Relaxed surfaces of NbNiAs (Pnma)

Miller indices refer to the conventional cell with roughly a = 6.2 Å, b = 3.7 Å, c = 7.2 Å. A slab's termination, or an adsorbate's site, needn't be the most stable one. Unless it was free, the lattice is the bulk crystal's, which may come from another functional.

A (210) slab (20 As, 20 Nb and 20 Ni atoms), relaxed in PBEsol:
60
Lattice="7.2083 0 0 0 9.6764 0 0 0 25.8777" pbc="T T F"
As 6.319 2.416 7.323
As 4.493 7.254 7.323
Nb 4.979 4.661 7.912
Nb 5.833 9.499 7.912
Ni 4.063 1.86 8.098
Ni 6.749 6.698 8.098
Ni 0.451 4.145 8.342
Ni 3.153 8.983 8.342
As 2.695 3.639 8.593
As 0.91 8.477 8.593
Nb 1.206 1.421 8.745
Nb 2.398 6.259 8.745
As 4.431 0.445 9.883
As 6.381 5.283 9.883
Nb 5.999 2.611 10.033
Nb 4.813 7.45 10.033
Ni 4.043 4.695 10.399
Ni 6.769 9.533 10.399
Ni 3.092 2.183 10.67
Ni 0.512 7.021 10.67
Nb 1.234 4.213 11.042
Nb 2.37 9.051 11.042
As 0.878 1.582 11.301
As 2.726 6.42 11.301
As 4.493 3.274 12.183
As 6.319 8.113 12.183
Nb 4.783 0.64 12.475
Nb 6.029 5.478 12.475
Ni 6.712 2.74 12.784
Ni 4.1 7.578 12.784
Ni 0.496 0.08 13.094
Ni 3.108 4.918 13.094
Nb 2.425 2.179 13.403
Nb 1.179 7.017 13.403
As 0.889 4.383 13.695
As 2.715 9.221 13.695
As 6.33 1.237 14.576
As 4.482 6.076 14.576
Nb 4.838 3.444 14.836
Nb 5.974 8.283 14.836
Ni 4.116 0.637 15.208
Ni 6.696 5.475 15.208
Ni 0.439 2.963 15.479
Ni 3.165 7.801 15.479
Nb 1.209 0.208 15.845
Nb 2.395 5.046 15.845
As 2.777 2.374 15.995
As 0.827 7.213 15.995
Nb 6.002 1.399 17.132
Nb 4.81 6.237 17.132
As 6.299 4.019 17.284
As 4.514 8.857 17.284
Ni 4.055 3.512 17.536
Ni 6.757 8.351 17.536
Ni 3.145 0.959 17.779
Ni 0.459 5.798 17.779
Nb 1.375 2.996 17.966
Nb 2.229 7.835 17.966
As 0.889 0.404 18.554
As 2.715 5.242 18.554

A (112) slab (20 As, 20 Nb and 20 Ni atoms), relaxed in PBEsol:
60
Lattice="7.2603 0 0 -3.5028 9.6126 0 0 0 25.5759" pbc="T T F"
As 2.08 4.766 7.391
As -0.78 7.145 7.394
Ni 0.528 9.013 7.688
Ni 1.316 2.563 7.927
Nb 4.062 6.386 8.01
Nb 5.969 1.648 8.125
As 2.75 8.652 8.137
As 3.358 1.538 8.173
Ni 4.199 3.714 8.183
Nb -0.462 4.585 8.34
Nb -2.048 9.33 8.404
Ni 1.367 6.75 8.598
Ni -1.128 7.076 9.77
As 0.307 2.597 9.929
As 4.852 5.092 10.025
Nb 2.246 4.48 10.095
Nb 0.724 9.212 10.198
Ni 6.831 0.376 10.304
Ni 2.406 1.663 10.454
Nb 4.954 2.463 10.507
Nb 3.403 7.277 10.567
As 0.85 6.598 10.873
As -1.837 9.046 10.933
Ni -0.366 4.602 11.05
Ni 4.146 5.026 12.192
As 5.643 0.547 12.279
As 2.943 3.045 12.296
Nb 0.389 2.347 12.537
Nb -1.186 7.076 12.64
Ni 1.463 7.973 12.684
Nb 3.065 0.433 12.936
Ni -3.087 9.149 12.892
Nb 1.49 5.162 13.039
As -1.065 4.464 13.28
As 3.496 6.962 13.297
Ni 4.993 2.483 13.384
Ni 2.244 2.907 14.526
As 0.213 8.075 14.643
As 1.029 0.911 14.703
Nb 5.736 0.232 15.009
Nb 4.185 5.046 15.069
Ni -0.527 5.846 15.122
Ni 2.308 7.133 15.271
Nb -2.348 7.91 15.378
Nb -0.367 3.029 15.481
As 4.288 2.417 15.551
As 1.572 4.912 15.646
Ni 3.006 0.433 15.806
Ni 0.511 0.759 16.978
Nb 2.34 2.924 17.236
Nb 0.424 7.792 17.172
Ni 4.94 3.795 17.393
As -1.479 5.971 17.403
As 2.886 8.47 17.439
Nb 3.17 5.861 17.451
Nb 5.077 1.123 17.566
Ni 0.562 4.946 17.649
Ni -2.152 8.109 17.887
As 2.659 0.364 18.181
As -0.201 2.743 18.185

A (111) slab (16 As, 16 Nb and 16 Ni atoms), relaxed in PBEsol:
48
Lattice="7.2603 0 0 1.8788 7.8784 0 0 0 26.5097" pbc="T T F"
As 4.767 1.515 7.608
Ni 5.542 3.531 8.064
Ni 7.677 7.448 8.207
Nb 7.382 1.741 8.255
As 6.462 5.571 8.449
As 2.645 7.219 8.763
Nb 5.131 7.827 8.91
As 2.091 3.308 9.061
Nb 4.016 5.114 9.347
Ni 8.57 5.577 9.786
Ni 4.223 2.477 10.062
Nb 6.884 3.402 10.219
Ni 1.564 1.399 10.48
Nb 6.185 0.494 10.596
Ni 6.161 6.21 10.79
As 3.602 0.573 11.344
Nb 3.403 6.67 11.499
As 4.875 4.372 11.607
Nb 2.294 3.807 11.85
As 8.125 6.018 12.047
As 7.559 1.987 12.327
Ni 6.94 4.181 12.862
Nb 4.976 2.118 12.954
Ni 2.333 1.267 13.182
Ni 6.806 0.016 13.328
Ni 4.077 4.981 13.648
Nb 6.042 7.044 13.556
As 3.459 7.175 14.183
As 2.893 3.143 14.463
Nb 1.463 5.355 14.66
As 6.143 4.789 14.903
Nb 7.615 2.492 15.011
As 5.537 0.71 15.166
Ni 4.857 2.952 15.719
Nb 2.954 0.789 15.913
Ni 2.193 7.763 16.03
Nb 4.134 5.76 16.29
Ni 6.794 6.685 16.447
Ni 2.448 3.585 16.724
Nb 7.001 4.048 17.163
As 1.666 5.854 17.449
Nb 5.887 1.335 17.599
As 1.112 1.943 17.747
As 4.556 3.591 18.06
Ni 3.341 1.713 18.303
Nb 3.636 7.42 18.255
Ni 5.476 5.631 18.445
As 6.251 7.646 18.902

A (101) slab (12 As, 12 Nb and 12 Ni atoms), relaxed in PBEsol:
36
Lattice="3.6933 0 0 0 9.541 0 0 0 28.1233" pbc="T T F"
As 2.77 6.713 7.383
Ni 0.923 2.079 7.634
Ni 0.923 5.67 8.237
As 2.77 0.842 8.345
Nb 2.77 3.644 8.51
Nb 0.923 8.402 8.612
Nb 2.77 6.514 10.08
Nb 0.923 1.859 10.169
As 0.923 4.503 10.189
Ni 2.77 9.281 10.514
As 0.923 8.058 11.232
Ni 2.77 3.702 11.328
As 2.77 1.494 12.107
Ni 0.923 5.841 12.13
Ni 0.923 0.263 12.82
Nb 2.77 7.672 13.17
As 2.77 5.006 13.271
Nb 0.923 3.009 13.368
Nb 2.77 1.086 14.756
As 0.923 8.63 14.853
Nb 0.923 5.964 14.953
Ni 2.77 3.832 15.303
As 0.923 2.601 16.017
Ni 2.77 7.795 15.993
Ni 0.923 0.393 16.796
As 2.77 5.578 16.891
Ni 0.923 4.355 17.609
As 2.77 9.134 17.934
Nb 2.77 2.236 17.954
Nb 0.923 7.122 18.043
Nb 2.77 5.234 19.512
Nb 0.923 0.451 19.613
As 0.923 3.253 19.778
Ni 2.77 7.966 19.886
Ni 2.77 2.016 20.49
As 0.923 6.923 20.74
